Relaxed structures from a DFT study of SiH3(NEt2) adsorbed on bare RuAl(110)

They can include metastable forms and reference structures, such as a clean host or a free molecule. Learned potentials proposed many of the starting structures, and made any amorphous part.

A slab (Al32C4H13NRu32Si), relaxed in r2SCAN+rVV10 with the first 32 atoms held:
83
Lattice="11.9071 0 0 -5.9535 8.4196 0 0 0 27" pbc="T T F"
Al 1.488 0 5
Al 4.465 0 5
Al 7.442 0 5
Al 10.419 0 5
Ru 0 2.105 5
Ru 2.977 2.105 5
Ru 5.954 2.105 5
Ru 8.93 2.105 5
Al -1.488 4.21 5
Al 1.488 4.21 5
Al 4.465 4.21 5
Al 7.442 4.21 5
Ru -2.977 6.315 5
Ru 0 6.315 5
Ru 2.977 6.315 5
Ru 5.954 6.315 5
Ru 0 0 7.105
Ru 2.977 0 7.105
Ru 5.954 0 7.105
Ru 8.93 0 7.105
Al -1.488 2.105 7.105
Al 1.488 2.105 7.105
Al 4.465 2.105 7.105
Al 7.442 2.105 7.105
Ru -2.977 4.21 7.105
Ru 0 4.21 7.105
Ru 2.977 4.21 7.105
Ru 5.954 4.21 7.105
Al -4.465 6.315 7.105
Al -1.488 6.315 7.105
Al 1.488 6.315 7.105
Al 4.465 6.315 7.105
Al 1.49 0.002 9.188
Al 4.464 -0.001 9.189
Al 10.418 0.001 9.187
Ru 0 2.108 9.19
Ru 2.98 2.109 9.193
Ru 5.954 2.106 9.193
Ru 8.927 2.108 9.188
Al -1.483 4.211 9.202
Al 1.487 4.211 9.211
Al 4.465 4.209 9.195
Al 7.439 4.21 9.187
Ru -2.979 6.312 9.193
Ru -0.003 6.311 9.193
Ru 2.98 6.312 9.189
Ru 5.955 6.314 9.189
Al 1.489 8.418 9.186
Ru 2.973 0.002 11.287
Ru 8.931 0 11.287
Ru 11.903 -0.001 11.284
Al 1.485 2.106 11.271
Al 4.472 2.095 11.292
Al 7.442 2.099 11.29
Al 10.415 2.108 11.265
Ru -0.012 4.215 11.347
Ru 2.996 4.199 11.31
Ru 5.96 4.21 11.287
Ru 8.911 4.212 11.28
Al -4.47 6.322 11.29
Al -1.493 6.316 11.286
Al 1.492 6.306 11.259
Al 4.469 6.316 11.275
Ru 0.005 8.416 11.284
H -0.151 4.057 13.282
H 2.725 4.141 13.636
H 1.434 6.202 13.879
H -1.234 2.05 14.267
H 0.948 3.095 14.307
C 0.075 3.744 14.384
H 3.708 5.329 14.502
C 2.809 4.717 14.578
H -2.058 3.524 14.758
C 1.601 5.609 14.8
H -1.874 6.317 14.75
C -1.129 2.958 14.862
N 0.375 4.899 15.17
H 2.942 3.998 15.39
H 1.818 6.329 15.592
Si -0.925 5.869 15.81
H -1.003 2.675 15.909
H -0.285 7.051 16.43
H -1.694 5.117 16.829

A slab (Al32C4H13NRu32Si), relaxed in r2SCAN+rVV10 with the first 32 atoms held:
83
Lattice="11.9071 0 0 -5.9535 8.4196 0 0 0 27" pbc="T T F"
Al 1.488 0 5
Al 4.465 0 5
Al 7.442 0 5
Al 10.419 0 5
Ru 0 2.105 5
Ru 2.977 2.105 5
Ru 5.954 2.105 5
Ru 8.93 2.105 5
Al -1.488 4.21 5
Al 1.488 4.21 5
Al 4.465 4.21 5
Al 7.442 4.21 5
Ru -2.977 6.315 5
Ru 0 6.315 5
Ru 2.977 6.315 5
Ru 5.954 6.315 5
Ru 0 0 7.105
Ru 2.977 0 7.105
Ru 5.954 0 7.105
Ru 8.93 0 7.105
Al -1.488 2.105 7.105
Al 1.488 2.105 7.105
Al 4.465 2.105 7.105
Al 7.442 2.105 7.105
Ru -2.977 4.21 7.105
Ru 0 4.21 7.105
Ru 2.977 4.21 7.105
Ru 5.954 4.21 7.105
Al -4.465 6.315 7.105
Al -1.488 6.315 7.105
Al 1.488 6.315 7.105
Al 4.465 6.315 7.105
Al 1.49 0.002 9.188
Al 4.464 0 9.189
Al 10.418 0.002 9.187
Ru 0 2.109 9.19
Ru 2.98 2.109 9.193
Ru 5.954 2.106 9.193
Ru 8.927 2.109 9.188
Al -1.483 4.211 9.201
Al 1.488 4.211 9.211
Al 4.465 4.209 9.195
Al 7.439 4.21 9.187
Ru -2.979 6.312 9.193
Ru -0.003 6.312 9.192
Ru 2.98 6.312 9.188
Ru 5.955 6.314 9.189
Al 1.489 8.418 9.186
Ru 2.973 0.002 11.287
Ru 8.931 0.001 11.287
Ru 11.903 0 11.284
Al -1.492 2.109 11.267
Al 1.485 2.107 11.272
Al 4.472 2.095 11.291
Al 7.442 2.099 11.29
Ru -0.012 4.217 11.346
Ru 2.996 4.199 11.311
Ru 5.961 4.21 11.287
Ru 8.911 4.213 11.28
Al -4.47 6.323 11.291
Al -1.493 6.317 11.286
Al 1.492 6.307 11.258
Al 4.469 6.317 11.275
Ru 0.005 8.416 11.283
H -0.15 4.125 13.283
H 2.711 4.117 13.624
H 1.513 6.235 13.872
H -1.323 2.182 14.292
H 0.901 3.135 14.33
C 0.056 3.821 14.391
H 3.746 5.266 14.483
C 2.824 4.691 14.565
H -1.785 6.488 14.72
H -2.086 3.699 14.75
C 1.655 5.632 14.791
C -1.183 3.096 14.872
N 0.399 4.975 15.161
H 2.932 3.968 15.377
H 1.903 6.341 15.584
Si -0.861 6.006 15.787
H -1.079 2.827 15.925
H -0.171 7.164 16.4
H -1.665 5.298 16.809

A slab (Al32C4H13NRu32Si), relaxed in r2SCAN+rVV10 with the first 32 atoms held:
83
Lattice="11.9071 0 0 -5.9535 8.4196 0 0 0 27" pbc="T T F"
Al 1.488 0 5
Al 4.465 0 5
Al 7.442 0 5
Al 10.419 0 5
Ru 0 2.105 5
Ru 2.977 2.105 5
Ru 5.954 2.105 5
Ru 8.93 2.105 5
Al -1.488 4.21 5
Al 1.488 4.21 5
Al 4.465 4.21 5
Al 7.442 4.21 5
Ru -2.977 6.315 5
Ru 0 6.315 5
Ru 2.977 6.315 5
Ru 5.954 6.315 5
Ru 0 0 7.105
Ru 2.977 0 7.105
Ru 5.954 0 7.105
Ru 8.93 0 7.105
Al -1.488 2.105 7.105
Al 1.488 2.105 7.105
Al 4.465 2.105 7.105
Al 7.442 2.105 7.105
Ru -2.977 4.21 7.105
Ru 0 4.21 7.105
Ru 2.977 4.21 7.105
Ru 5.954 4.21 7.105
Al -4.465 6.315 7.105
Al -1.488 6.315 7.105
Al 1.488 6.315 7.105
Al 4.465 6.315 7.105
Al 7.435 0.001 9.208
Ru 0.021 2.104 9.165
Ru 2.977 2.1 9.185
Ru 5.939 2.113 9.173
Ru 8.926 2.115 9.181
Al -1.504 4.213 9.221
Al 1.498 4.207 9.195
Al 4.455 4.214 9.192
Al 7.46 4.217 9.223
Ru -2.978 6.301 9.191
Ru 0.003 6.307 9.192
Ru 2.974 6.319 9.205
Ru 5.949 6.309 9.199
Al -4.465 8.407 9.201
Al -1.488 8.41 9.186
Al 4.462 8.417 9.209
Al -1.431 2.113 11.168
Al 7.393 2.11 11.197
Al -1.508 6.272 11.249
Al 1.498 2.091 11.286
Al 4.468 2.103 11.278
Ru 0.026 4.209 11.279
Ru 2.986 4.199 11.305
Ru 5.928 4.231 11.274
Al -4.435 6.302 11.275
Al 1.511 6.31 11.27
Al 4.433 6.349 11.294
Ru -2.952 8.416 11.281
Ru -0.029 8.397 11.325
Ru 5.963 8.402 11.298
Ru 8.934 0.116 11.437
Ru 8.929 4.147 11.465
H 1.493 8.03 12.278
Si 9.289 1.333 13.502
N 8.936 3.193 13.64
H 6.869 2.816 13.755
H -2.365 5.878 13.817
H -0.962 3.725 13.875
H 10.653 1.307 14.128
H 7.316 4.472 14.093
C 7.602 3.434 14.287
C -1.892 3.854 14.44
H 8.426 0.745 14.57
C -2.117 5.326 14.728
H -1.199 5.756 15.134
H -1.762 3.314 15.386
H -2.917 5.499 15.448
C 7.499 3.141 15.78
H 7.788 2.118 16.018
H 6.458 3.273 16.081
H 8.104 3.818 16.382

A slab (Al32C4H13NRu32Si), relaxed in r2SCAN+rVV10 with the first 32 atoms held:
83
Lattice="11.9071 0 0 -5.9535 8.4196 0 0 0 27" pbc="T T F"
Al 1.488 0 5
Al 4.465 0 5
Al 7.442 0 5
Al 10.419 0 5
Ru 0 2.105 5
Ru 2.977 2.105 5
Ru 5.954 2.105 5
Ru 8.93 2.105 5
Al -1.488 4.21 5
Al 1.488 4.21 5
Al 4.465 4.21 5
Al 7.442 4.21 5
Ru -2.977 6.315 5
Ru 0 6.315 5
Ru 2.977 6.315 5
Ru 5.954 6.315 5
Ru 0 0 7.105
Ru 2.977 0 7.105
Ru 5.954 0 7.105
Ru 8.93 0 7.105
Al -1.488 2.105 7.105
Al 1.488 2.105 7.105
Al 4.465 2.105 7.105
Al 7.442 2.105 7.105
Ru -2.977 4.21 7.105
Ru 0 4.21 7.105
Ru 2.977 4.21 7.105
Ru 5.954 4.21 7.105
Al -4.465 6.315 7.105
Al -1.488 6.315 7.105
Al 1.488 6.315 7.105
Al 4.465 6.315 7.105
Al 4.468 0.003 9.209
Al 10.42 0.004 9.2
Ru -0.004 2.102 9.192
Ru 2.976 2.105 9.187
Ru 5.959 2.107 9.185
Ru 8.931 2.1 9.195
Al -1.491 4.213 9.179
Al 1.493 4.213 9.191
Al 4.458 4.2 9.191
Al 7.446 4.216 9.179
Ru -2.972 6.318 9.184
Ru -0.004 6.314 9.186
Ru 3 6.319 9.229
Ru 5.926 6.316 9.231
Al -4.458 8.417 9.181
Al 1.48 8.415 9.184
Al -1.489 2.121 11.271
Al 1.469 2.115 11.278
Al 4.471 2.058 11.279
Al 7.46 2.114 11.297
Ru 2.974 4.15 11.306
Ru -2.968 4.237 11.269
Ru -0.025 4.238 11.264
Ru 5.968 4.159 11.257
Al 1.503 6.311 11.258
Al 7.433 6.317 11.255
Al -1.491 6.353 11.297
Ru -2.996 8.419 11.277
Ru 0.021 8.416 11.28
Ru 0.029 0.031 11.404
Ru 8.905 0.035 11.409
Al 4.443 6.254 11.458
H -5.476 8.336 12.983
H 2.504 8.407 12.986
Si 4.479 8.216 13.186
H 2.588 4.213 13.268
N 4.454 6.426 13.64
H 6.535 6.31 13.748
H 5.726 4.773 13.973
H 2.39 6.532 13.968
C 5.683 5.84 14.239
C 2.972 4.5 14.283
C 3.247 5.987 14.37
H 10.425 0.544 14.476
H 3.832 3.876 14.518
H 2.148 4.227 14.946
H 3.334 6.285 15.42
C 5.836 6.018 15.742
H 6.837 5.695 16.034
H 5.724 7.066 16.027
H 5.12 5.426 16.314

A slab (Al32C4H13NRu32Si), relaxed in r2SCAN+rVV10 with the first 32 atoms held:
83
Lattice="11.9071 0 0 -5.9535 8.4196 0 0 0 27" pbc="T T F"
Al 1.488 0 5
Al 4.465 0 5
Al 7.442 0 5
Al 10.419 0 5
Ru 0 2.105 5
Ru 2.977 2.105 5
Ru 5.954 2.105 5
Ru 8.93 2.105 5
Al -1.488 4.21 5
Al 1.488 4.21 5
Al 4.465 4.21 5
Al 7.442 4.21 5
Ru -2.977 6.315 5
Ru 0 6.315 5
Ru 2.977 6.315 5
Ru 5.954 6.315 5
Ru 0 0 7.105
Ru 2.977 0 7.105
Ru 5.954 0 7.105
Ru 8.93 0 7.105
Al -1.488 2.105 7.105
Al 1.488 2.105 7.105
Al 4.465 2.105 7.105
Al 7.442 2.105 7.105
Ru -2.977 4.21 7.105
Ru 0 4.21 7.105
Ru 2.977 4.21 7.105
Ru 5.954 4.21 7.105
Al -4.465 6.315 7.105
Al -1.488 6.315 7.105
Al 1.488 6.315 7.105
Al 4.465 6.315 7.105
Al 1.494 0.012 9.179
Al 4.463 0.005 9.181
Ru -0.028 2.105 9.234
Ru 2.985 2.111 9.184
Ru 5.951 2.099 9.185
Ru 8.951 2.103 9.228
Al -1.497 4.211 9.213
Al 1.494 4.207 9.186
Al 4.479 4.214 9.198
Al 7.422 4.207 9.173
Ru -2.976 6.319 9.191
Ru -0.007 6.31 9.193
Ru 2.978 6.312 9.185
Ru 5.961 6.324 9.182
Al 1.494 8.415 9.192
Al 4.456 8.41 9.196
Al 7.447 2.062 11.24
Ru 2.985 0.03 11.271
Ru 5.926 0.005 11.264
Al 1.492 2.135 11.258
Al 4.479 2.135 11.296
Ru 3.006 4.212 11.267
Ru 6.009 4.204 11.336
Al -4.45 6.343 11.277
Al -1.503 6.324 11.277
Al 1.479 6.304 11.278
Al 4.492 6.277 11.274
Ru 2.972 8.35 11.316
Ru 5.976 8.386 11.257
Ru 0.018 4.244 11.398
Ru 8.899 4.231 11.39
Al 10.39 2.041 11.462
H 7.497 3.891 12.39
H 0.357 4.161 13.023
H 8.471 0.04 13.24
Si -1.497 4 13.179
N -1.493 2.207 13.63
H 0.585 2.085 13.75
H -0.23 0.549 13.972
H 8.355 2.356 13.952
C 8.898 0.304 14.247
C -0.272 1.617 14.237
C 9.197 1.785 14.351
H -1.575 4.726 14.484
H 3.802 8.085 14.45
H 8.089 0.028 14.927
H 9.288 2.07 15.404
C -0.128 1.794 15.741
H 0.871 1.472 16.038
H -0.242 2.843 16.024
H -0.846 1.202 16.308

A slab (Al32C4H13NRu32Si), relaxed in r2SCAN+rVV10 with the first 32 atoms held:
83
Lattice="11.9071 0 0 -5.9535 8.4196 0 0 0 27" pbc="T T F"
Al 1.488 0 5
Al 4.465 0 5
Al 7.442 0 5
Al 10.419 0 5
Ru 0 2.105 5
Ru 2.977 2.105 5
Ru 5.954 2.105 5
Ru 8.93 2.105 5
Al -1.488 4.21 5
Al 1.488 4.21 5
Al 4.465 4.21 5
Al 7.442 4.21 5
Ru -2.977 6.315 5
Ru 0 6.315 5
Ru 2.977 6.315 5
Ru 5.954 6.315 5
Ru 0 0 7.105
Ru 2.977 0 7.105
Ru 5.954 0 7.105
Ru 8.93 0 7.105
Al -1.488 2.105 7.105
Al 1.488 2.105 7.105
Al 4.465 2.105 7.105
Al 7.442 2.105 7.105
Ru -2.977 4.21 7.105
Ru 0 4.21 7.105
Ru 2.977 4.21 7.105
Ru 5.954 4.21 7.105
Al -4.465 6.315 7.105
Al -1.488 6.315 7.105
Al 1.488 6.315 7.105
Al 4.465 6.315 7.105
Al 4.479 0.004 9.198
Al 10.41 0.002 9.213
Ru -0.007 2.101 9.193
Ru 2.978 2.103 9.185
Ru 5.961 2.114 9.182
Ru 8.932 2.11 9.191
Al -1.491 4.215 9.181
Al 1.494 4.206 9.192
Al 4.457 4.2 9.196
Al 7.447 4.222 9.179
Ru -2.968 6.321 9.184
Ru -0.003 6.309 9.185
Ru 2.998 6.313 9.228
Ru 5.925 6.315 9.234
Al -4.46 8.417 9.186
Al 1.468 8.417 9.173
Al 1.494 6.272 11.241
Ru 3.006 0.002 11.267
Al 1.48 2.094 11.278
Al 4.492 2.068 11.274
Al 7.457 2.133 11.277
Al 10.404 2.114 11.277
Ru 2.973 4.141 11.316
Ru -2.969 4.24 11.271
Ru -0.027 4.215 11.264
Ru 5.976 4.176 11.257
Al -4.461 6.344 11.258
Al -1.474 6.344 11.296
Ru 0.055 8.414 11.336
Ru 0.018 0.035 11.398
Ru 8.9 0.02 11.391
Al 4.437 6.251 11.462
H 1.543 8.103 12.39
H -5.596 8.374 13.022
H 2.52 4.252 13.241
Si 4.458 8.21 13.18
N 4.464 6.417 13.632
H 6.542 6.298 13.747
H 5.73 4.761 13.971
H 2.405 6.566 13.957
C 2.949 4.513 14.248
C 5.687 5.829 14.235
H 3.808 3.875 14.447
C 3.248 5.994 14.354
H 10.333 0.518 14.484
H 2.141 4.235 14.928
H 3.34 6.278 15.408
C 5.834 6.008 15.739
H 6.834 5.685 16.036
H 5.721 7.057 16.021
H 5.116 5.417 16.308

A slab (Al32C4H13NRu32Si), relaxed in r2SCAN+rVV10 with the first 32 atoms held:
83
Lattice="11.9071 0 0 -5.9535 8.4196 0 0 0 27" pbc="T T F"
Al 1.488 0 5
Al 4.465 0 5
Al 7.442 0 5
Al 10.419 0 5
Ru 0 2.105 5
Ru 2.977 2.105 5
Ru 5.954 2.105 5
Ru 8.93 2.105 5
Al -1.488 4.21 5
Al 1.488 4.21 5
Al 4.465 4.21 5
Al 7.442 4.21 5
Ru -2.977 6.315 5
Ru 0 6.315 5
Ru 2.977 6.315 5
Ru 5.954 6.315 5
Ru 0 0 7.105
Ru 2.977 0 7.105
Ru 5.954 0 7.105
Ru 8.93 0 7.105
Al -1.488 2.105 7.105
Al 1.488 2.105 7.105
Al 4.465 2.105 7.105
Al 7.442 2.105 7.105
Ru -2.977 4.21 7.105
Ru 0 4.21 7.105
Ru 2.977 4.21 7.105
Ru 5.954 4.21 7.105
Al -4.465 6.315 7.105
Al -1.488 6.315 7.105
Al 1.488 6.315 7.105
Al 4.465 6.315 7.105
Al 10.426 0.01 9.196
Ru 0 2.1 9.189
Ru 2.983 2.099 9.192
Ru 5.951 2.098 9.195
Ru 8.928 2.099 9.187
Al -1.49 4.203 9.193
Al 1.463 4.215 9.167
Al 4.467 4.201 9.213
Al 7.466 4.214 9.171
Ru -2.972 6.319 9.18
Ru -0.006 6.317 9.18
Ru 3.006 6.315 9.235
Ru 5.929 6.312 9.229
Al -4.473 8.414 9.195
Al -1.486 8.414 9.18
Al 1.49 8.411 9.183
Al -4.462 6.331 11.24
Al 1.477 6.328 11.242
Ru -0.001 0.042 11.32
Ru 8.923 0.03 11.266
Al -1.492 2.135 11.284
Al 1.493 2.073 11.265
Al 4.467 2.1 11.281
Al 7.44 2.071 11.281
Ru 0.01 4.213 11.327
Ru 8.918 4.212 11.328
Al -1.487 6.282 11.286
Ru -2.944 8.404 11.266
Ru -0.016 8.405 11.272
Ru 2.942 4.183 11.37
Ru 5.986 4.179 11.381
Al 4.489 6.355 11.485
H 1.518 3.89 12.366
H 7.415 3.878 12.368
Si 4.448 4.357 13.153
H -5.494 8.326 13.24
N 4.47 6.15 13.626
H 2.395 6.165 13.788
H 6.529 6.015 13.936
H 3.122 7.756 13.93
C 3.233 6.702 14.238
C 5.963 8.064 14.239
C 5.684 6.579 14.345
H 11.041 0.267 14.414
H 4.449 3.627 14.465
H -5.158 8.363 14.937
H 5.603 6.29 15.398
C 3.129 6.584 15.751
H 3.298 5.556 16.076
H 2.123 6.873 16.057
H 3.832 7.233 16.275

A slab (Al32C4H13NRu32Si), relaxed in r2SCAN+rVV10 with the first 32 atoms held:
83
Lattice="11.9071 0 0 -5.9535 8.4196 0 0 0 27" pbc="T T F"
Al 1.488 0 5
Al 4.465 0 5
Al 7.442 0 5
Al 10.419 0 5
Ru 0 2.105 5
Ru 2.977 2.105 5
Ru 5.954 2.105 5
Ru 8.93 2.105 5
Al -1.488 4.21 5
Al 1.488 4.21 5
Al 4.465 4.21 5
Al 7.442 4.21 5
Ru -2.977 6.315 5
Ru 0 6.315 5
Ru 2.977 6.315 5
Ru 5.954 6.315 5
Ru 0 0 7.105
Ru 2.977 0 7.105
Ru 5.954 0 7.105
Ru 8.93 0 7.105
Al -1.488 2.105 7.105
Al 1.488 2.105 7.105
Al 4.465 2.105 7.105
Al 7.442 2.105 7.105
Ru -2.977 4.21 7.105
Ru 0 4.21 7.105
Ru 2.977 4.21 7.105
Ru 5.954 4.21 7.105
Al -4.465 6.315 7.105
Al -1.488 6.315 7.105
Al 1.488 6.315 7.105
Al 4.465 6.315 7.105
Al 4.48 0.006 9.197
Al 10.41 0.006 9.212
Ru -0.007 2.102 9.194
Ru 2.979 2.102 9.186
Ru 5.96 2.114 9.185
Ru 8.93 2.11 9.192
Al -1.492 4.215 9.18
Al 1.496 4.207 9.192
Al 4.457 4.199 9.194
Al 7.446 4.224 9.18
Ru -2.969 6.322 9.184
Ru -0.003 6.308 9.182
Ru 2.999 6.315 9.228
Ru 5.925 6.317 9.233
Al -4.459 8.418 9.184
Al 1.468 8.414 9.172
Al 1.491 6.282 11.241
Ru 6.013 0 11.337
Al 1.485 2.093 11.282
Al 4.489 2.07 11.279
Al 10.404 2.115 11.275
Al 7.458 2.151 11.279
Ru 2.973 4.146 11.313
Ru -2.963 4.247 11.271
Ru -0.025 4.215 11.261
Ru 5.968 4.183 11.26
Al -4.465 6.342 11.258
Al -1.466 6.349 11.293
Ru -2.945 8.416 11.266
Ru 0.021 0.035 11.395
Ru 8.894 0.025 11.393
Al 4.434 6.261 11.469
H 7.49 0.313 12.409
H -5.593 8.384 13.02
H 2.51 4.288 13.242
Si 4.458 8.232 13.178
N 4.453 6.441 13.635
H 6.529 6.302 13.758
H 2.394 6.611 13.938
H 5.701 4.776 13.996
C 5.668 5.847 14.249
C 2.917 4.556 14.255
C 3.228 6.034 14.351
H 10.343 0.548 14.478
H 3.767 3.913 14.477
H 2.095 4.291 14.924
H 3.311 6.328 15.403
C 5.811 6.04 15.751
H 5.71 7.093 16.022
H 6.805 5.708 16.056
H 5.083 5.464 16.323

The free adsorbate (C4H13NSi), relaxed in r2SCAN+rVV10:
19
C4H13NSi
Si -1.196 1.165 1.057
H -1.838 0.301 2.078
H -2.307 1.809 0.289
H -0.422 2.232 1.735
C -1.607 -1.654 -0.165
C -0.488 -0.821 -0.761
N -0.074 0.289 0.091
C 1.14 0.949 -0.387
C 2.412 0.199 -0.009
H -1.845 -2.485 -0.831
H -2.523 -1.072 -0.032
H -1.32 -2.06 0.805
H 0.377 -1.469 -0.936
H -0.797 -0.446 -1.751
H 1.186 1.957 0.032
H 1.089 1.07 -1.479
H 2.415 -0.815 -0.408
H 3.291 0.713 -0.403
H 2.505 0.136 1.076

A slab (Al32C4H13NRu32Si), relaxed in rev-vdW-DF2 with the first 32 atoms held:
83
Lattice="11.9714 0 0 -5.9857 8.465 0 0 0 27.1458" pbc="T T F"
Al 1.496 0 5.027
Al 4.489 0 5.027
Al 7.482 0 5.027
Al 10.475 0 5.027
Ru 0 2.116 5.027
Ru 2.993 2.116 5.027
Ru 5.986 2.116 5.027
Ru 8.978 2.116 5.027
Al -1.496 4.233 5.027
Al 1.496 4.233 5.027
Al 4.489 4.233 5.027
Al 7.482 4.233 5.027
Ru -2.993 6.349 5.027
Ru 0 6.349 5.027
Ru 2.993 6.349 5.027
Ru 5.986 6.349 5.027
Ru 0 0 7.143
Ru 2.993 0 7.143
Ru 5.986 0 7.143
Ru 8.978 0 7.143
Al -1.496 2.116 7.143
Al 1.496 2.116 7.143
Al 4.489 2.116 7.143
Al 7.482 2.116 7.143
Ru -2.993 4.233 7.143
Ru 0 4.233 7.143
Ru 2.993 4.233 7.143
Ru 5.986 4.233 7.143
Al -4.489 6.349 7.143
Al -1.496 6.349 7.143
Al 1.496 6.349 7.143
Al 4.489 6.349 7.143
Al 1.494 0 9.233
Al 4.49 0.001 9.224
Al 7.48 0 9.233
Ru 0.004 2.118 9.241
Ru 2.992 2.117 9.243
Ru 5.986 2.116 9.243
Ru 8.976 2.119 9.248
Al 1.487 4.23 9.239
Al 4.49 4.23 9.246
Al 7.479 4.229 9.245
Ru -2.996 6.346 9.235
Ru 0.005 6.349 9.23
Ru 2.993 6.344 9.237
Ru 5.983 6.346 9.239
Al 4.49 8.46 9.229
Al -1.479 4.231 9.252
Ru 3.005 0.012 11.319
Ru 5.971 0.014 11.326
Al 10.474 2.063 11.323
Ru 2.961 4.239 11.326
Ru 5.989 4.235 11.339
Al -1.497 6.352 11.312
Ru 2.986 8.443 11.32
Ru 5.986 8.439 11.326
Al 1.485 2.103 11.379
Al 4.484 2.149 11.385
Al 7.489 2.115 11.385
Ru 0.013 4.237 11.407
Al 4.485 6.33 11.379
Al -4.473 6.352 11.367
Al 1.479 6.357 11.363
Ru 8.958 4.246 11.45
H -1.547 3.744 12.287
H -0.281 4.578 13.576
Si 8.517 4.457 13.815
H -1.121 7.023 14.089
H -2.887 7.076 14.232
H 7.417 5.358 14.311
H -1.362 2.469 14.481
H 8.298 3.148 14.515
C -0.751 4.56 14.642
N -2.039 5.191 14.622
C -1.978 6.651 14.696
H 0.28 2.724 15.104
C -0.746 3.117 15.121
H -0.051 5.169 15.236
H -1.141 3.051 16.146
C -1.856 7.169 16.128
H -1.784 8.267 16.127
H -0.96 6.77 16.624
H -2.736 6.872 16.715

A slab (Al32C4H13NRu32Si), relaxed in vdW-DF2 with the first 32 atoms held:
83
Lattice="12.2309 0 0 -6.1155 8.6486 0 0 0 27.7344" pbc="T T F"
Al 1.528 0 5.136
Al 4.586 0 5.136
Al 7.644 0 5.136
Al 10.702 0 5.136
Ru 0 2.162 5.136
Ru 3.058 2.162 5.136
Ru 6.116 2.162 5.136
Ru 9.173 2.162 5.136
Al -1.529 4.324 5.136
Al 1.529 4.324 5.136
Al 4.586 4.324 5.136
Al 7.644 4.324 5.136
Ru -3.058 6.487 5.136
Ru 0 6.487 5.136
Ru 3.058 6.487 5.136
Ru 6.116 6.487 5.136
Ru 0 0 7.298
Ru 3.058 0 7.298
Ru 6.116 0 7.298
Ru 9.173 0 7.298
Al -1.528 2.162 7.298
Al 1.529 2.162 7.298
Al 4.586 2.162 7.298
Al 7.644 2.162 7.298
Ru -3.058 4.324 7.298
Ru 0 4.324 7.298
Ru 3.058 4.324 7.298
Ru 6.116 4.324 7.298
Al -4.586 6.487 7.298
Al -1.528 6.487 7.298
Al 1.529 6.487 7.298
Al 4.586 6.487 7.298
Al 1.529 0.001 9.432
Al 4.587 0 9.431
Al 7.643 0 9.432
Al 10.703 0.001 9.429
Ru -0.001 2.166 9.436
Ru 3.06 2.166 9.436
Ru 6.116 2.164 9.44
Ru 9.172 2.164 9.438
Al -1.523 4.324 9.444
Al 1.53 4.325 9.444
Al 4.581 4.324 9.443
Al 7.644 4.324 9.429
Ru -3.06 6.484 9.437
Ru -0.003 6.482 9.434
Ru 3.062 6.485 9.432
Ru 6.117 6.484 9.438
Ru 6.11 0.008 11.583
Ru 9.182 0.004 11.578
Al 1.53 2.142 11.584
Al -1.526 2.169 11.605
Al 4.581 2.169 11.612
Al 7.645 2.155 11.618
Ru 0.007 4.326 11.616
Ru 3.05 4.326 11.612
Ru 6.127 4.324 11.579
Ru 9.158 4.324 11.578
Al -4.588 6.494 11.618
Al -1.528 6.481 11.6
Al 1.53 6.506 11.567
Al 4.585 6.48 11.607
Ru -3.053 8.641 11.578
Ru 6.108 8.643 11.58
H 0.142 4.426 13.798
H 2.74 4.411 13.875
C 0.246 4.284 14.919
H 0.544 7.564 14.852
H 0.432 3.215 15.049
C 2.709 4.516 14.996
H -1.881 4.018 15.141
H 3.477 5.25 15.244
H 2.404 2.36 15.308
H 4.087 2.877 15.293
N 1.397 5.05 15.406
H -1.378 5.688 15.369
C 3.082 3.158 15.617
C -1.097 4.65 15.564
Si 1.24 6.74 15.878
H 2.614 7.245 16.075
H -1.066 4.493 16.645
H 3.07 3.222 16.707
H 0.472 6.864 17.138

A slab (Al32C4H13NRu32Si), relaxed in rev-vdW-DF2 with the first 32 atoms held:
83
Lattice="11.9714 0 0 -5.9857 8.465 0 0 0 27.1458" pbc="T T F"
Al 1.496 0 5.027
Al 4.489 0 5.027
Al 7.482 0 5.027
Al 10.475 0 5.027
Ru 0 2.116 5.027
Ru 2.993 2.116 5.027
Ru 5.986 2.116 5.027
Ru 8.978 2.116 5.027
Al -1.496 4.233 5.027
Al 1.496 4.233 5.027
Al 4.489 4.233 5.027
Al 7.482 4.233 5.027
Ru -2.993 6.349 5.027
Ru 0 6.349 5.027
Ru 2.993 6.349 5.027
Ru 5.986 6.349 5.027
Ru 0 0 7.143
Ru 2.993 0 7.143
Ru 5.986 0 7.143
Ru 8.978 0 7.143
Al -1.496 2.116 7.143
Al 1.496 2.116 7.143
Al 4.489 2.116 7.143
Al 7.482 2.116 7.143
Ru -2.993 4.233 7.143
Ru 0 4.233 7.143
Ru 2.993 4.233 7.143
Ru 5.986 4.233 7.143
Al -4.489 6.349 7.143
Al -1.496 6.349 7.143
Al 1.496 6.349 7.143
Al 4.489 6.349 7.143
Al 10.482 0.009 9.228
Ru 0 2.115 9.237
Ru 2.997 2.112 9.237
Ru 5.984 2.113 9.239
Ru 8.977 2.115 9.235
Al -1.498 4.228 9.243
Al 1.479 4.237 9.218
Al 7.5 4.238 9.22
Ru -0.005 6.349 9.231
Ru -2.988 6.352 9.231
Al -4.497 8.459 9.235
Al -1.494 8.46 9.218
Al 1.496 8.456 9.223
Al 4.49 4.224 9.265
Ru 3.022 6.346 9.28
Ru 5.959 6.343 9.277
Ru -0.018 0.049 11.343
Ru 8.981 0.038 11.296
Al 1.512 2.074 11.348
Al 4.492 2.107 11.349
Al -4.497 6.381 11.324
Al 1.499 6.375 11.326
Ru -2.955 8.444 11.306
Ru -0.022 8.446 11.31
Al 7.47 2.076 11.361
Al -1.502 2.17 11.372
Ru 0.034 4.236 11.368
Ru 2.96 4.206 11.434
Ru 6.016 4.206 11.437
Ru 8.944 4.239 11.371
Al -1.494 6.301 11.378
Al 4.505 6.398 11.572
H 7.443 3.946 12.453
H 1.536 3.973 12.46
Si 4.48 4.363 13.231
H -5.794 8.448 13.38
N 4.496 6.165 13.73
H 2.41 6.215 13.857
H 6.574 6.06 13.977
H 3.181 7.772 14.174
C 5.723 6.583 14.446
C 3.259 6.686 14.377
C 5.975 8.08 14.428
H 4.494 3.607 14.538
H 11.125 0.208 14.822
H -5.085 8.325 14.994
H 5.681 6.225 15.49
C 3.127 6.41 15.872
H 3.247 5.339 16.092
H 2.122 6.712 16.201
H 3.855 6.972 16.475
